Relaxed structures: Cs2PtF4Cl2

In Cs2PtF4Cl2, every Cs atom was replaced by K or Rb. Each began in the structure of Cs2PtF4Cl2, and the atoms and the lattice relaxed within its symmetry.

Cs2PtF4Cl2 (I4/mmm), relaxed in LDA (Quantum ESPRESSO):
{"group": "I4/mmm", "cell": {"a": 6.789, "c": 7.811}, "sites": [["Cl", "4e", 0, 0, 0.2934], ["Cs", "4d", 0, 0.5, 0.25], ["F", "8h", 0.2025, 0.2025, 0], ["Pt", "2a", 0, 0, 0]]}

Cs2PtF4Cl2 (I4/mmm), relaxed in r2SCAN-L (VASP):
{"group": "I4/mmm", "cell": {"a": 7.005, "c": 8.214}, "sites": [["Cl", "4e", 0, 0, 0.2835], ["Cs", "4d", 0, 0.5, 0.25], ["F", "8h", 0.1998, 0.1998, 0], ["Pt", "2a", 0, 0, 0]]}

Cs2PtF4Cl2 (I4/mmm), relaxed in optB88-vdW (CP2K):
{"group": "I4/mmm", "cell": {"a": 7.012, "c": 8.216}, "sites": [["Cl", "4e", 0, 0, 0.2856], ["Cs", "4d", 0, 0.5, 0.25], ["F", "8h", 0.2005, 0.2005, 0], ["Pt", "2a", 0, 0, 0]]}

K2PtF4Cl2 (I4/mmm), unstable to distortion according to a learned potential, relaxed in PBEsol (our DFT code):
{"group": "I4/mmm", "cell": {"a": 6.44, "c": 8.361}, "sites": [["Cl", "4e", 0, 0, 0.2743], ["F", "8h", 0.2144, 0.2144, 0], ["K", "4d", 0, 0.5, 0.25], ["Pt", "2a", 0, 0, 0]]}

K2PtF4Cl2 (I4/mmm), unstable to distortion according to a learned potential, relaxed in LDA (Quantum ESPRESSO):
{"group": "I4/mmm", "cell": {"a": 6.263, "c": 7.871}, "sites": [["Cl", "4e", 0, 0, 0.2893], ["F", "8h", 0.219, 0.219, 0], ["K", "4d", 0, 0.5, 0.25], ["Pt", "2a", 0, 0, 0]]}

K2PtF4Cl2 (I4/mmm), unstable to distortion according to a learned potential, relaxed in r2SCAN-L (VASP):
{"group": "I4/mmm", "cell": {"a": 6.429, "c": 8.178}, "sites": [["Cl", "4e", 0, 0, 0.2828], ["F", "8h", 0.2171, 0.2171, 0], ["K", "4d", 0, 0.5, 0.25], ["Pt", "2a", 0, 0, 0]]}

K2PtF4Cl2 (I4/mmm), unstable to distortion according to a learned potential, relaxed in optB88-vdW (CP2K):
{"group": "I4/mmm", "cell": {"a": 6.44, "c": 8.199}, "sites": [["Cl", "4e", 0, 0, 0.2839], ["F", "8h", 0.2175, 0.2175, 0], ["K", "4d", 0, 0.5, 0.25], ["Pt", "2a", 0, 0, 0]]}

Rb2PtF4Cl2 (I4/mmm), unstable to distortion according to a learned potential, relaxed in PBEsol (our DFT code) (doubtful: two programs disagree under PBEsol):
{"group": "I4/mmm", "cell": {"a": 6.666, "c": 8.339}, "sites": [["Cl", "4e", 0, 0, 0.2756], ["F", "8h", 0.2074, 0.2074, 0], ["Pt", "2a", 0, 0, 0], ["Rb", "4d", 0, 0.5, 0.25]]}

Rb2PtF4Cl2 (I4/mmm), unstable to distortion according to a learned potential, relaxed in LDA (Quantum ESPRESSO):
{"group": "I4/mmm", "cell": {"a": 6.486, "c": 7.781}, "sites": [["Cl", "4e", 0, 0, 0.2935], ["F", "8h", 0.2118, 0.2118, 0], ["Pt", "2a", 0, 0, 0], ["Rb", "4d", 0, 0.5, 0.25]]}

Rb2PtF4Cl2 (I4/mmm), unstable to distortion according to a learned potential, relaxed in r2SCAN-L (VASP):
{"group": "I4/mmm", "cell": {"a": 6.663, "c": 8.115}, "sites": [["Cl", "4e", 0, 0, 0.2859], ["F", "8h", 0.2098, 0.2098, 0], ["Pt", "2a", 0, 0, 0], ["Rb", "4d", 0, 0.5, 0.25]]}

Rb2PtF4Cl2 (I4/mmm), unstable to distortion according to a learned potential, relaxed in optB88-vdW (CP2K):
{"group": "I4/mmm", "cell": {"a": 6.692, "c": 8.11}, "sites": [["Cl", "4e", 0, 0, 0.2881], ["F", "8h", 0.2095, 0.2095, 0], ["Pt", "2a", 0, 0, 0], ["Rb", "4d", 0, 0.5, 0.25]]}

Rb2PtF4Cl2 (I4/mmm), held on the lattice of Cs2PtF4Cl2, relaxed in r2SCAN (our DFT code):
{"group": "I4/mmm", "cell": {"a": 7.054, "c": 8.311}, "sites": [["Cl", "4e", 0, 0, 0.2785], ["F", "8h", 0.1964, 0.1964, 0], ["Pt", "2a", 0, 0, 0], ["Rb", "4d", 0, 0.5, 0.25]]}

Rb2PtF4Cl2 (I4/mmm), held on the lattice of Cs2PtF4Cl2, relaxed in PBEsol (our DFT code):
{"group": "I4/mmm", "cell": {"a": 6.968, "c": 8.453}, "sites": [["Cl", "4e", 0, 0, 0.2722], ["F", "8h", 0.1987, 0.1987, 0], ["Pt", "2a", 0, 0, 0], ["Rb", "4d", 0, 0.5, 0.25]]}

Rb2PtF4Cl2 (I4/mmm), held on the lattice of Cs2PtF4Cl2, relaxed in LDA (Quantum ESPRESSO):
{"group": "I4/mmm", "cell": {"a": 6.789, "c": 7.812}, "sites": [["Cl", "4e", 0, 0, 0.293], ["F", "8h", 0.2027, 0.2027, 0], ["Pt", "2a", 0, 0, 0], ["Rb", "4d", 0, 0.5, 0.25]]}

Rb2PtF4Cl2 (I4/mmm), held on the lattice of Cs2PtF4Cl2, relaxed in r2SCAN-L (VASP):
{"group": "I4/mmm", "cell": {"a": 7.005, "c": 8.211}, "sites": [["Cl", "4e", 0, 0, 0.2833], ["F", "8h", 0.2, 0.2, 0], ["Pt", "2a", 0, 0, 0], ["Rb", "4d", 0, 0.5, 0.25]]}

Rb2PtF4Cl2 (I4/mmm), held on the lattice of Cs2PtF4Cl2, relaxed in optB88-vdW (CP2K):
{"group": "I4/mmm", "cell": {"a": 7.033, "c": 8.196}, "sites": [["Cl", "4e", 0, 0, 0.2858], ["F", "8h", 0.2002, 0.2002, 0], ["Pt", "2a", 0, 0, 0], ["Rb", "4d", 0, 0.5, 0.25]]}
